Relaxed structures from a DFT study of Se on Ag's site at the coherent twin boundary on (111) in Ag (Fm-3m)

They can include metastable forms, forms that only their symmetry keeps from distorting, and reference structures, such as a clean host or a free molecule. Many lattices were held, and may come from another functional. Learned potentials proposed many of the starting structures, and made any amorphous part.

A periodic cell with the fault and a point defect at one site (167 Ag and 1 Se atoms), relaxed in r2SCAN:
168
Lattice="8.7106 -5.0291 0 0 10.0582 0 0 0 33.2291" pbc="T T T"
Ag 5.806 -3.352 2.342
Ag 1.454 -0.839 2.345
Ag 4.358 -0.839 2.344
Ag 7.258 -0.836 2.344
Ag 0 1.678 2.345
Ag 2.905 1.677 2.342
Ag 5.805 1.675 2.344
Ag 1.452 4.194 2.344
Ag 4.353 4.19 2.344
Ag 7.257 4.19 2.345
Ag 0 6.704 2.342
Ag 2.906 6.704 2.344
Ag 7.242 -4.181 4.693
Ag 2.911 -1.681 4.717
Ag 5.808 -1.676 4.716
Ag 1.469 0.848 4.693
Ag 4.355 0.837 4.716
Ag 7.258 0.839 4.716
Ag 5.799 3.348 4.717
Ag 0 3.362 4.717
Ag 2.902 3.353 4.716
Ag 1.453 5.868 4.716
Ag 4.355 5.866 4.716
Ag 0 8.362 4.693
Ag 4.351 -2.512 7.103
Ag 7.235 -2.482 7.103
Se 0 0 7.103
Ag 2.944 0.005 7.103
Ag 5.807 0 7.103
Ag 1.476 2.547 7.103
Ag 4.359 2.517 7.103
Ag 7.243 2.477 7.103
Ag 0 5.025 7.103
Ag 2.904 5.029 7.103
Ag 5.767 5.034 7.103
Ag 1.467 7.507 7.103
Ag 7.242 -4.181 9.512
Ag 2.911 -1.681 9.488
Ag 5.808 -1.676 9.489
Ag 1.469 0.848 9.512
Ag 4.355 0.837 9.489
Ag 7.258 0.839 9.489
Ag 5.799 3.348 9.488
Ag 0 3.362 9.488
Ag 2.902 3.353 9.489
Ag 1.453 5.868 9.489
Ag 4.355 5.866 9.489
Ag 0 8.362 9.512
Ag 5.806 -3.352 11.863
Ag 1.454 -0.839 11.86
Ag 4.358 -0.839 11.861
Ag 7.258 -0.836 11.861
Ag 0 1.678 11.86
Ag 2.905 1.677 11.863
Ag 5.805 1.675 11.861
Ag 1.452 4.194 11.861
Ag 4.353 4.19 11.861
Ag 7.257 4.19 11.86
Ag 0 6.704 11.863
Ag 2.906 6.704 11.861
Ag 4.356 -2.515 14.227
Ag 7.26 -2.516 14.231
Ag 0 0 14.232
Ag 2.902 0 14.231
Ag 5.807 0 14.232
Ag 1.451 2.513 14.231
Ag 4.354 2.514 14.227
Ag 7.259 2.516 14.231
Ag 0 5.03 14.227
Ag 2.904 5.029 14.232
Ag 5.808 5.029 14.231
Ag 1.451 7.545 14.231
Ag 7.259 -4.191 16.603
Ag 2.903 -1.676 16.601
Ag 5.806 -1.677 16.6
Ag 1.451 0.838 16.603
Ag 4.355 0.839 16.6
Ag 7.26 0.838 16.6
Ag 0 3.352 16.601
Ag 2.904 3.352 16.6
Ag 5.807 3.353 16.601
Ag 1.451 5.867 16.6
Ag 4.355 5.868 16.6
Ag 0 8.382 16.603
Ag 5.807 -3.353 18.973
Ag 1.451 -0.838 18.973
Ag 4.355 -0.836 18.972
Ag 7.257 -0.839 18.972
Ag 0 1.676 18.973
Ag 2.904 1.677 18.973
Ag 5.809 1.676 18.972
Ag 1.453 4.19 18.972
Ag 4.356 4.193 18.972
Ag 7.259 4.191 18.973
Ag 0 6.705 18.973
Ag 2.902 6.705 18.972
Ag 4.355 -2.514 21.342
Ag 7.26 -2.516 21.343
Ag 0 0 21.344
Ag 2.902 0 21.343
Ag 5.807 0 21.342
Ag 1.451 2.513 21.343
Ag 4.356 2.515 21.342
Ag 7.26 2.516 21.343
Ag 0 5.028 21.342
Ag 2.904 5.029 21.342
Ag 5.809 5.029 21.343
Ag 1.451 7.545 21.343
Ag 7.259 -4.191 23.717
Ag 2.902 -1.676 23.717
Ag 5.808 -1.676 23.717
Ag 1.452 0.838 23.717
Ag 4.355 0.837 23.717
Ag 7.258 0.839 23.717
Ag 0 3.351 23.717
Ag 2.902 3.353 23.717
Ag 5.809 3.354 23.717
Ag 1.452 5.868 23.717
Ag 4.356 5.866 23.717
Ag 0 8.382 23.717
Ag 4.355 -2.514 26.092
Ag 7.26 -2.516 26.091
Ag 0 0 26.09
Ag 2.902 0 26.091
Ag 5.807 0 26.092
Ag 1.451 2.513 26.091
Ag 4.356 2.515 26.092
Ag 7.26 2.516 26.091
Ag 0 5.028 26.092
Ag 2.904 5.029 26.092
Ag 5.809 5.029 26.091
Ag 1.451 7.545 26.091
Ag 5.807 -3.353 28.461
Ag 1.451 -0.838 28.461
Ag 4.355 -0.836 28.462
Ag 7.257 -0.839 28.462
Ag 0 1.676 28.461
Ag 2.904 1.677 28.461
Ag 5.809 1.676 28.462
Ag 1.453 4.19 28.462
Ag 4.356 4.193 28.462
Ag 7.259 4.191 28.461
Ag 0 6.705 28.461
Ag 2.902 6.705 28.462
Ag 7.259 -4.191 30.831
Ag 2.903 -1.676 30.833
Ag 5.806 -1.677 30.834
Ag 1.451 0.838 30.831
Ag 4.355 0.839 30.834
Ag 7.26 0.838 30.834
Ag 0 3.352 30.833
Ag 2.904 3.352 30.834
Ag 5.807 3.353 30.833
Ag 1.451 5.867 30.834
Ag 4.355 5.868 30.834
Ag 0 8.382 30.831
Ag 4.356 -2.515 33.207
Ag 7.26 -2.516 33.203
Ag 0 0 33.202
Ag 2.902 0 33.203
Ag 5.807 0 33.202
Ag 1.451 2.513 33.203
Ag 4.354 2.514 33.207
Ag 7.259 2.516 33.203
Ag 0 5.03 33.207
Ag 2.904 5.029 33.202
Ag 5.808 5.029 33.203
Ag 1.451 7.545 33.203

A periodic cell with the fault and a point defect at one site (167 Ag and 1 Se atoms), relaxed in r2SCAN:
168
Lattice="8.7106 -5.0291 0 0 10.0582 0 0 0 33.2291" pbc="T T T"
Ag 8.693 -3.343 2.32
Ag 4.365 -0.844 2.341
Ag 7.262 -0.838 2.347
Ag 2.921 1.687 2.32
Ag 5.806 1.674 2.347
Ag 8.709 1.679 2.347
Ag 1.452 4.202 2.341
Ag 4.352 4.191 2.347
Ag 7.249 4.185 2.341
Ag 2.905 6.708 2.347
Ag 5.808 6.703 2.347
Ag 1.452 9.2 2.32
Ag 5.807 -1.676 4.726
Ag 8.692 -1.645 4.728
Se 1.452 0.838 4.732
Ag 4.392 0.839 4.728
Ag 7.259 0.838 4.726
Ag 8.693 3.32 4.728
Ag 2.923 3.384 4.728
Ag 5.807 3.353 4.726
Ag 1.452 5.867 4.726
Ag 4.355 5.867 4.726
Ag 7.222 5.868 4.728
Ag 2.922 8.35 4.728
Ag 7.247 -2.508 7.119
Ag 2.922 -0.01 7.139
Ag 5.806 0.002 7.111
Ag 8.709 -0.002 7.111
Ag 1.452 2.536 7.139
Ag 4.367 2.521 7.119
Ag 7.261 2.514 7.111
Ag 2.905 5.028 7.111
Ag 5.808 5.031 7.111
Ag 8.692 5.019 7.139
Ag 1.452 7.53 7.119
Ag 4.353 7.543 7.111
Ag 7.259 -4.188 9.487
Ag 5.803 -1.674 9.495
Ag 8.708 -1.677 9.487
Ag 1.452 0.838 9.485
Ag 4.356 0.841 9.487
Ag 7.259 0.838 9.487
Ag 2.906 3.352 9.487
Ag 5.811 3.355 9.495
Ag 1.452 5.863 9.495
Ag 4.355 5.867 9.487
Ag 0.002 8.38 9.487
Ag 2.901 8.38 9.487
Ag 5.809 -3.353 11.857
Ag 1.452 -0.837 11.858
Ag 4.354 -0.838 11.857
Ag 7.26 -0.839 11.857
Ag 0.001 1.676 11.858
Ag 2.902 1.676 11.858
Ag 5.805 1.676 11.857
Ag 1.452 4.19 11.857
Ag 4.354 4.19 11.857
Ag 7.26 4.192 11.857
Ag 0 6.707 11.857
Ag 2.903 6.707 11.857
Ag 4.356 -2.514 14.227
Ag 7.26 -2.515 14.23
Ag 0.001 0.001 14.231
Ag 2.902 0.001 14.231
Ag 5.807 -0.001 14.227
Ag 1.452 2.513 14.231
Ag 4.354 2.514 14.23
Ag 7.258 2.515 14.227
Ag 0 5.03 14.227
Ag 2.903 5.03 14.227
Ag 5.807 5.028 14.227
Ag 1.452 7.545 14.23
Ag 7.258 -4.191 16.599
Ag 2.904 -1.677 16.599
Ag 5.807 -1.676 16.6
Ag 1.452 0.838 16.602
Ag 4.356 0.838 16.599
Ag 7.259 0.838 16.597
Ag 0 3.353 16.599
Ag 2.904 3.353 16.599
Ag 5.807 3.353 16.6
Ag 1.452 5.867 16.6
Ag 4.355 5.867 16.597
Ag 0 8.381 16.599
Ag 5.807 -3.353 18.969
Ag 1.452 -0.837 18.971
Ag 4.353 -0.837 18.97
Ag 7.259 -0.838 18.969
Ag 0.001 1.676 18.971
Ag 2.903 1.676 18.971
Ag 5.807 1.676 18.969
Ag 1.452 4.189 18.97
Ag 4.355 4.191 18.969
Ag 7.261 4.192 18.97
Ag -0.001 6.706 18.969
Ag 2.904 6.706 18.969
Ag 4.354 -2.515 21.341
Ag 7.259 -2.515 21.34
Ag 0 0 21.34
Ag 2.903 0 21.34
Ag 5.807 0.001 21.341
Ag 1.452 2.514 21.34
Ag 4.355 2.515 21.34
Ag 7.26 2.514 21.341
Ag -0.001 5.028 21.341
Ag 2.904 5.028 21.341
Ag 5.808 5.03 21.341
Ag 1.452 7.544 21.34
Ag 7.261 -4.191 23.715
Ag 2.903 -1.675 23.715
Ag 5.807 -1.676 23.717
Ag 1.452 0.838 23.714
Ag 4.353 0.838 23.715
Ag 7.259 0.838 23.716
Ag 0.001 3.351 23.715
Ag 2.902 3.351 23.715
Ag 5.807 3.353 23.717
Ag 1.452 5.867 23.717
Ag 4.355 5.867 23.716
Ag 0.001 8.384 23.715
Ag 7.259 -2.515 26.089
Ag 0 0 26.089
Ag 2.903 0 26.089
Ag 5.807 0.002 26.09
Ag 8.709 -0.001 26.09
Ag 1.452 2.514 26.089
Ag 4.355 2.514 26.089
Ag 7.261 2.514 26.09
Ag 2.905 5.028 26.09
Ag 5.807 5.031 26.09
Ag 1.452 7.544 26.089
Ag 4.353 7.543 26.09
Ag 5.807 -3.352 28.461
Ag 1.452 -0.838 28.458
Ag 4.355 -0.838 28.46
Ag 7.258 -0.839 28.461
Ag 0 1.676 28.458
Ag 2.903 1.676 28.458
Ag 5.807 1.678 28.461
Ag 1.452 4.19 28.46
Ag 4.356 4.19 28.461
Ag 7.259 4.191 28.46
Ag 0.001 6.705 28.461
Ag 2.903 6.705 28.461
Ag 7.26 -4.191 30.831
Ag 2.903 -1.675 30.831
Ag 5.807 -1.676 30.835
Ag 1.452 0.838 30.829
Ag 4.354 0.838 30.831
Ag 7.259 0.838 30.829
Ag 0.001 3.352 30.831
Ag 2.903 3.352 30.831
Ag 5.807 3.353 30.835
Ag 1.452 5.867 30.835
Ag 4.355 5.867 30.829
Ag 0 8.383 30.831
Ag 7.257 -2.513 33.198
Ag 2.905 -0.001 33.2
Ag 5.81 -0.001 33.201
Ag 8.71 0.003 33.201
Ag 1.452 2.516 33.2
Ag 4.357 2.516 33.198
Ag 7.257 2.512 33.201
Ag 2.905 5.032 33.201
Ag 5.804 5.028 33.201
Ag 8.709 5.028 33.2
Ag 1.452 7.541 33.198
Ag 4.358 7.541 33.201

A periodic cell with the fault and a point defect at one site (167 Ag and 1 Se atoms), relaxed in r2SCAN:
168
Lattice="8.7106 -5.0291 0 0 10.0582 0 0 0 33.2291" pbc="T T T"
Ag 5.807 -3.353 2.354
Ag 8.673 -3.353 2.354
Ag 4.374 -0.87 2.354
Ag 7.259 -0.838 2.354
Se 2.904 1.676 2.355
Ag 5.844 1.676 2.354
Ag 1.433 4.223 2.354
Ag 4.374 4.223 2.354
Ag 7.259 4.191 2.354
Ag 0 6.705 2.354
Ag 2.904 6.705 2.354
Ag 1.433 9.188 2.354
Ag 7.26 -4.188 4.734
Ag 5.804 -1.677 4.734
Ag 8.7 -1.67 4.74
Ag 7.258 0.841 4.734
Ag 5.818 3.359 4.74
Ag 1.45 5.865 4.734
Ag 4.357 5.865 4.734
Ag 0.003 8.381 4.734
Ag 2.904 8.37 4.74
Ag 1.434 0.828 4.762
Ag 4.373 0.828 4.762
Ag 2.904 3.373 4.762
Ag 7.255 -2.514 7.113
Ag 2.904 -0.002 7.113
Ag 5.81 -0.001 7.116
Ag 8.708 0.003 7.113
Ag 1.45 2.516 7.113
Ag 4.357 2.516 7.113
Ag 7.262 2.515 7.113
Ag 2.904 5.032 7.116
Ag 5.809 5.032 7.113
Ag 8.708 5.028 7.116
Ag 1.451 7.54 7.113
Ag 4.356 7.54 7.113
Ag 7.261 -4.191 9.487
Ag 2.904 -1.676 9.483
Ag 5.806 -1.674 9.487
Ag 1.453 0.839 9.486
Ag 4.354 0.839 9.486
Ag 7.256 0.838 9.487
Ag 0 3.353 9.483
Ag 2.904 3.351 9.486
Ag 5.807 3.353 9.483
Ag 1.453 5.865 9.487
Ag 4.354 5.865 9.487
Ag 0.001 8.384 9.487
Ag 5.807 -3.353 11.854
Ag 1.453 -0.837 11.857
Ag 4.354 -0.837 11.857
Ag 7.26 -0.839 11.857
Ag 0.001 1.677 11.857
Ag 2.904 1.676 11.858
Ag 5.806 1.677 11.857
Ag 1.452 4.189 11.857
Ag 4.355 4.189 11.857
Ag 7.258 4.19 11.857
Ag 0 6.705 11.854
Ag 2.904 6.706 11.857
Ag 4.356 -2.514 14.227
Ag 7.258 -2.516 14.227
Ag 0.001 0.001 14.228
Ag 2.904 0.001 14.229
Ag 5.806 0.001 14.228
Ag 1.453 2.514 14.229
Ag 4.355 2.514 14.229
Ag 7.259 2.514 14.227
Ag 0.001 5.03 14.227
Ag 2.904 5.028 14.228
Ag 5.806 5.03 14.227
Ag 1.451 7.544 14.227
Ag 7.259 -4.19 16.597
Ag 2.904 -1.674 16.597
Ag 5.806 -1.677 16.597
Ag 1.452 0.838 16.6
Ag 4.355 0.838 16.6
Ag 7.259 0.839 16.597
Ag 0.002 3.352 16.597
Ag 2.904 3.352 16.6
Ag 5.805 3.352 16.597
Ag 1.451 5.867 16.597
Ag 4.356 5.867 16.597
Ag 0.001 8.381 16.597
Ag 5.807 -3.353 18.969
Ag 1.452 -0.838 18.969
Ag 4.355 -0.838 18.969
Ag 7.259 -0.838 18.969
Ag 0 1.676 18.969
Ag 2.904 1.676 18.969
Ag 5.807 1.676 18.969
Ag 1.452 4.191 18.969
Ag 4.355 4.191 18.969
Ag 7.259 4.191 18.969
Ag 0 6.705 18.969
Ag 2.904 6.706 18.969
Ag 4.356 -2.514 21.34
Ag 7.259 -2.515 21.34
Ag 0.002 0.001 21.34
Ag 2.904 0.001 21.338
Ag 5.805 0.001 21.34
Ag 1.452 2.514 21.338
Ag 4.355 2.514 21.338
Ag 7.259 2.514 21.34
Ag 0.001 5.029 21.34
Ag 2.904 5.027 21.34
Ag 5.806 5.029 21.34
Ag 1.451 7.544 21.34
Ag 7.259 -4.19 23.714
Ag 2.904 -1.675 23.713
Ag 5.806 -1.677 23.714
Ag 1.452 0.838 23.713
Ag 4.355 0.838 23.713
Ag 7.259 0.84 23.714
Ag 0.001 3.352 23.713
Ag 2.904 3.352 23.713
Ag 5.806 3.352 23.713
Ag 1.451 5.867 23.714
Ag 4.357 5.867 23.714
Ag 0.001 8.381 23.714
Ag 4.354 -2.515 26.088
Ag 7.259 -2.514 26.088
Ag 0 0 26.087
Ag 2.904 0 26.086
Ag 5.807 0 26.087
Ag 1.452 2.514 26.086
Ag 4.355 2.514 26.086
Ag 7.259 2.516 26.088
Ag -0.001 5.029 26.088
Ag 2.904 5.029 26.087
Ag 5.808 5.029 26.088
Ag 1.453 7.543 26.088
Ag 5.807 -3.353 28.456
Ag 1.452 -0.837 28.457
Ag 4.355 -0.837 28.457
Ag 7.259 -0.838 28.461
Ag 0.001 1.676 28.457
Ag 2.904 1.676 28.456
Ag 5.806 1.676 28.457
Ag 1.453 4.19 28.457
Ag 4.355 4.19 28.457
Ag 7.259 4.191 28.461
Ag 0 6.705 28.456
Ag 2.904 6.706 28.461
Ag 5.809 -1.679 30.828
Ag 8.709 -1.675 30.826
Ag 1.45 0.837 30.827
Ag 4.357 0.837 30.827
Ag 7.262 0.838 30.828
Ag 2.904 3.354 30.827
Ag 5.809 3.354 30.826
Ag 8.709 3.35 30.828
Ag 1.451 5.87 30.828
Ag 4.356 5.87 30.828
Ag 7.256 5.867 30.828
Ag 2.904 8.379 30.826
Ag 4.357 -2.512 33.202
Ag 7.26 -2.517 33.202
Ag 2.904 -0.021 33.174
Ag 5.817 -0.006 33.196
Ag 1.434 2.525 33.174
Ag 4.373 2.525 33.174
Ag 7.258 2.512 33.202
Ag 0.003 5.03 33.202
Ag 2.904 5.041 33.196
Ag 5.804 5.03 33.202
Ag 8.7 5.023 33.196
Ag 1.45 7.546 33.202

A periodic cell with the fault and a point defect at one site (167 Ag and 1 Se atoms), relaxed in r2SCAN:
168
Lattice="8.7106 -5.0291 0 0 10.0582 0 0 0 33.2291" pbc="T T T"
Ag 5.797 -3.347 2.368
Ag 1.469 -0.848 2.39
Ag 4.354 -0.835 2.362
Ag 7.257 -0.84 2.362
Ag 0 1.697 2.39
Ag 2.913 1.682 2.368
Ag 5.81 1.676 2.362
Ag 1.454 4.189 2.362
Ag 4.356 4.194 2.362
Ag 7.241 4.181 2.39
Ag 0 6.694 2.368
Ag 2.901 6.705 2.362
Ag 7.258 -4.19 4.737
Ag 2.905 -1.677 4.738
Ag 5.805 -1.674 4.736
Ag 1.453 0.839 4.737
Ag 4.359 0.839 4.736
Ag 7.258 0.835 4.736
Ag 0 3.355 4.738
Ag 2.906 3.355 4.736
Ag 5.805 3.352 4.738
Ag 1.453 5.864 4.736
Ag 4.352 5.868 4.736
Ag 0 8.38 4.737
Ag 4.354 -2.514 7.106
Ag 7.259 -2.516 7.11
Ag 0 0 7.113
Ag 2.903 0.001 7.11
Ag 5.807 0 7.112
Ag 1.452 2.513 7.11
Ag 4.356 2.515 7.106
Ag 7.26 2.515 7.11
Ag 0 5.028 7.106
Ag 2.904 5.029 7.112
Ag 5.808 5.03 7.11
Ag 1.45 7.544 7.11
Ag 7.259 -4.191 9.486
Ag 2.902 -1.676 9.484
Ag 5.806 -1.677 9.483
Ag 1.451 0.838 9.486
Ag 4.356 0.84 9.483
Ag 7.26 0.837 9.483
Ag 0 3.351 9.484
Ag 2.905 3.352 9.483
Ag 5.808 3.353 9.484
Ag 1.451 5.866 9.483
Ag 4.355 5.869 9.483
Ag 0 8.382 9.486
Ag 5.807 -3.353 11.855
Ag 1.451 -0.838 11.856
Ag 4.355 -0.836 11.854
Ag 7.257 -0.84 11.854
Ag 0 1.676 11.856
Ag 2.904 1.676 11.855
Ag 5.809 1.676 11.854
Ag 1.454 4.189 11.854
Ag 4.356 4.193 11.854
Ag 7.259 4.191 11.856
Ag 0 6.705 11.855
Ag 2.901 6.705 11.854
Ag 4.355 -2.514 14.224
Ag 7.26 -2.516 14.226
Ag 0 0 14.226
Ag 2.902 0 14.226
Ag 5.807 0 14.225
Ag 1.451 2.513 14.226
Ag 4.356 2.515 14.224
Ag 7.26 2.516 14.226
Ag 0 5.029 14.224
Ag 2.904 5.029 14.225
Ag 5.809 5.029 14.226
Ag 1.451 7.545 14.226
Ag 7.259 -4.191 16.596
Ag 2.903 -1.676 16.596
Ag 5.808 -1.676 16.596
Ag 1.451 0.838 16.596
Ag 4.355 0.837 16.596
Ag 7.258 0.839 16.596
Ag 0 3.352 16.596
Ag 2.902 3.353 16.596
Ag 5.808 3.353 16.596
Ag 1.453 5.868 16.596
Ag 4.356 5.866 16.596
Ag 0 8.382 16.596
Ag 5.81 -3.354 18.967
Ag 1.451 -0.838 18.966
Ag 4.356 -0.837 18.968
Ag 7.258 -0.838 18.968
Ag 0 1.676 18.966
Ag 2.901 1.675 18.967
Ag 5.808 1.676 18.968
Ag 1.453 4.191 18.968
Ag 4.355 4.192 18.968
Ag 7.259 4.191 18.966
Ag 0 6.708 18.967
Ag 2.903 6.705 18.968
Ag 4.356 -2.515 21.336
Ag 7.259 -2.514 21.337
Ag 0 0 21.335
Ag 2.904 -0.001 21.337
Ag 5.807 0 21.339
Ag 1.451 2.515 21.337
Ag 4.355 2.514 21.336
Ag 7.258 2.515 21.337
Ag 0 5.03 21.336
Ag 2.904 5.029 21.339
Ag 5.807 5.029 21.337
Ag 1.452 7.544 21.337
Ag 7.259 -4.191 23.71
Ag 2.903 -1.676 23.712
Ag 5.807 -1.677 23.713
Ag 1.451 0.838 23.71
Ag 4.355 0.838 23.713
Ag 7.259 0.839 23.713
Ag 0 3.353 23.712
Ag 2.903 3.352 23.713
Ag 5.807 3.353 23.712
Ag 1.451 5.868 23.713
Ag 4.356 5.867 23.713
Ag 0 8.383 23.71
Ag 4.356 -2.515 26.089
Ag 7.26 -2.515 26.086
Ag 0 0 26.084
Ag 2.903 0 26.086
Ag 5.807 0 26.084
Ag 1.451 2.514 26.086
Ag 4.355 2.514 26.089
Ag 7.259 2.516 26.086
Ag 0 5.029 26.089
Ag 2.904 5.029 26.084
Ag 5.808 5.029 26.086
Ag 1.452 7.545 26.086
Ag 5.805 -3.352 28.453
Ag 1.453 -0.839 28.455
Ag 4.358 -0.839 28.456
Ag 7.258 -0.835 28.456
Ag 0 1.678 28.455
Ag 2.905 1.677 28.453
Ag 5.805 1.674 28.456
Ag 1.453 4.194 28.456
Ag 4.352 4.19 28.456
Ag 7.258 4.19 28.455
Ag 0 6.703 28.453
Ag 2.906 6.703 28.456
Ag 7.241 -4.181 30.803
Ag 2.913 -1.682 30.825
Ag 5.81 -1.676 30.83
Ag 1.47 0.848 30.803
Ag 4.354 0.835 30.83
Ag 7.257 0.84 30.83
Ag 5.797 3.347 30.825
Ag 0 3.364 30.825
Ag 2.901 3.353 30.83
Ag 1.454 5.869 30.83
Ag 4.356 5.865 30.83
Ag 0 8.361 30.803
Ag 4.355 -2.515 33.21
Ag 7.24 -2.482 33.21
Se 0 0 33.211
Ag 2.941 0 33.21
Ag 5.807 0 33.211
Ag 1.47 2.547 33.21
Ag 4.355 2.515 33.21
Ag 7.24 2.482 33.21
Ag 0 5.029 33.21
Ag 2.904 5.029 33.211
Ag 5.77 5.029 33.21
Ag 1.47 7.511 33.21
